Relaxed structures from a DFT study of the aqueous cleavage of the Si-H bond of Si(GeH3)3-H (a cluster model of SiGe) by OH⁻; 3 further explicit waters

They can include metastable forms and fragments. Learned potentials proposed many of the starting structures.

The reactants' complex (3 Ge, 17 H, 4 O and 1 Si atoms, charge -1, singlet), relaxed in B3LYP-D4 in a continuum of water:
25
pbc="F F F"
Ge 0.058 2.231 -1.094
Si -0.389 0.965 0.882
Ge -0.852 2.483 2.67
Ge -2.286 -0.455 0.577
H 0.804 0.154 1.238
O 1.636 -2.32 -0.877
O 0.008 -1.565 -2.784
O 3.111 -0.163 -0.984
O 0.359 -3.072 1.266
H 1.202 3.241 -0.854
H 0.469 1.336 -2.283
H -1.2 3.023 -1.508
H -2.093 3.337 2.334
H -1.137 1.728 3.987
H 0.333 3.442 2.916
H -3.51 0.402 0.19
H -2.624 -1.201 1.885
H -2.062 -1.502 -0.531
H 2.154 -3.066 -1.214
H 0.639 -1.864 -2.045
H -0.076 -0.608 -2.658
H 2.543 -1.006 -0.943
H 2.632 0.423 -1.587
H 0.849 -2.787 0.418
H -0.568 -3.158 1

The products' complex (3 Ge, 17 H, 4 O and 1 Si atoms, charge -1, singlet), relaxed in B3LYP-D4 in a continuum of water:
25
pbc="F F F"
Ge 0.666 -0.261 2.419
Si 0.386 -0.558 0.047
Ge 2.388 0.29 -0.984
Ge 0.387 -2.934 -0.335
H 0.693 3.183 0.411
O -0.688 2.134 -2.244
O -0.96 0.146 -0.509
O -2.427 1.488 1.259
O -2.824 -1.427 -1.558
H 1.996 -0.875 2.92
H -0.468 -0.929 3.236
H 0.681 1.233 2.827
H 2.374 0.122 -2.524
H 3.643 -0.455 -0.465
H 2.617 1.795 -0.705
H 1.622 -3.624 0.294
H -0.865 -3.616 0.273
H 0.394 -3.293 -1.841
H -0.792 1.382 -1.591
H 0.035 3.536 0.558
H -0.333 2.86 -1.711
H -1.867 0.988 0.597
H -1.784 1.91 1.847
H -2.12 -0.84 -1.155
H -2.754 -2.258 -1.066

An intermediate (3 Ge, 17 H, 4 O and 1 Si atoms, charge -1, singlet), relaxed in B3LYP-D4 in a continuum of water:
25
pbc="F F F"
Ge 1.475 -1.781 2.649
Si 0.848 0.017 0.749
Ge -1.353 -0.917 0.782
Ge 2.464 -1.091 -0.625
H 1.319 0.987 1.779
O -1.856 2.776 0.069
O -0.543 0.436 -2.839
O -2.827 2.061 -2.488
O 0.388 1.32 -0.44
H 0.573 -1.785 3.947
H 2.887 -1.525 3.31
H 1.574 -3.337 2.391
H -2.034 -0.684 2.154
H -1.268 -2.452 0.601
H -2.344 -0.394 -0.291
H 1.987 -2.527 -0.952
H 2.75 -0.403 -1.988
H 3.834 -1.245 0.082
H -2.342 2.293 0.756
H -0.171 0.732 -1.967
H -0.757 -0.5 -2.707
H -2.088 1.453 -2.712
H -2.593 2.364 -1.583
H 1.104 1.954 -0.61
H -1.025 2.249 -0.067

An intermediate (3 Ge, 17 H, 4 O and 1 Si atoms, charge -1, singlet), relaxed in B3LYP-D4 in a continuum of water:
25
pbc="F F F"
Ge 2.365 -0.296 -2.302
Si 0.428 -0.388 -0.901
Ge -1.046 -2.105 -1.728
Ge 1.134 -1.004 1.311
H -2.101 1.508 0.454
O -0.749 2.147 2.484
O -0.278 1.111 -0.939
O -2.927 -0.745 1.211
O 1.193 2.987 0.594
H 3.1 -1.655 -2.293
H 3.36 0.785 -1.825
H 1.989 0.025 -3.766
H -1.46 -3.108 -0.628
H -0.374 -2.922 -2.856
H -2.336 -1.487 -2.311
H 1.747 -2.423 1.289
H -0.037 -1.027 2.321
H 2.204 -0.042 1.875
H -1.318 1.877 1.703
H -1.125 1.278 -0.314
H -0.456 1.304 2.865
H -2.601 0.151 0.91
H -2.131 -1.172 1.565
H 0.627 2.79 1.372
H 0.792 2.411 -0.091
